Relaxed structures: In0.125Al0.8125Ga0.0625N/GaN on GaN(0001)

Each layer is strained to the substrate's lattice, and an alloy is one quasirandom cell.

A superlattice of the two layers (Al19Ga26In3N48), relaxed in r2SCAN:
96
Lattice="6.364 0 0 -3.182 5.5114 0 0 0 30.7343" pbc="T T T"
N -0.122 1.921 0.631
N 3.316 1.918 0.64
N -1.583 4.447 0.63
N 1.595 4.596 0.708
In 1.594 0.921 1.282
Al 4.783 0.934 1.262
Al -0.007 3.674 1.278
Al 3.2 3.678 1.27
N 4.817 0.908 3.165
N -0.002 3.679 3.202
N 3.195 3.723 3.181
N 1.56 0.902 3.403
Al -0.017 1.851 3.833
Ga 3.214 1.852 3.832
Al 1.596 4.604 3.772
Al -1.587 4.58 3.854
N -0.022 1.847 5.717
N 1.593 4.61 5.667
N 3.202 1.845 5.77
N -1.591 4.586 5.757
Al 1.585 0.947 6.281
Al 4.778 0.914 6.317
Al 0.028 3.674 6.28
Al 3.155 3.68 6.292
N 0.142 3.618 8.146
N 4.776 0.91 8.221
N 1.589 1.073 8.177
N 3.044 3.622 8.157
Al -0.007 1.864 8.787
Al 3.191 1.863 8.786
In -1.586 4.583 8.816
Al 1.591 4.588 8.833
N -0.128 1.928 10.679
N 3.311 1.925 10.684
N 1.588 4.593 10.77
N -1.588 4.456 10.924
Al 4.776 0.937 11.342
In 1.589 0.968 11.411
Al 0.008 3.661 11.414
Al 3.174 3.665 11.405
N 4.81 0.894 13.271
N 0.011 3.651 13.33
N 3.166 3.693 13.31
N 1.553 0.894 13.521
Al -1.594 4.557 13.929
Al 1.588 4.586 13.905
Al -0.021 1.834 13.962
Ga 3.202 1.833 13.965
N -0.024 1.83 15.846
N -1.597 4.563 15.827
N 1.585 4.587 15.809
N 3.188 1.829 15.903
Ga 1.576 0.898 16.464
Ga 4.772 0.898 16.506
Ga -0.004 3.666 16.48
Ga 3.173 3.674 16.489
N 1.582 0.906 18.43
N -0.004 3.667 18.439
N 3.173 3.67 18.445
N 4.769 0.904 18.455
Ga -0.003 1.828 19.072
Ga 3.172 1.827 19.066
Ga -1.596 4.585 19.072
Ga 1.584 4.581 19.084
N -0.002 1.831 21.03
N 3.177 1.83 21.026
N -1.594 4.586 21.03
N 1.587 4.585 21.038
Ga 1.588 0.912 21.661
Ga 4.769 0.914 21.66
Ga -0.005 3.667 21.664
Ga 3.18 3.666 21.662
N 1.591 0.916 23.619
N 4.772 0.918 23.619
N -0.002 3.67 23.622
N 3.184 3.67 23.62
Ga 1.591 4.591 24.243
Ga 0.001 1.833 24.255
Ga 3.18 1.833 24.255
Ga -1.591 4.592 24.255
N 0.006 1.836 26.214
N 3.182 1.836 26.214
N -1.589 4.597 26.214
N 1.594 4.594 26.196
Ga 4.776 0.914 26.836
Ga 0.008 3.678 26.831
Ga 3.18 3.678 26.834
Ga 1.594 0.92 26.861
N 1.597 0.923 28.835
N 4.778 0.912 28.788
N 0.016 3.684 28.782
N 3.178 3.683 28.787
Ga -0.014 1.856 29.422
Ga 3.208 1.854 29.428
Ga -1.584 4.573 29.422
Ga 1.595 4.596 29.453
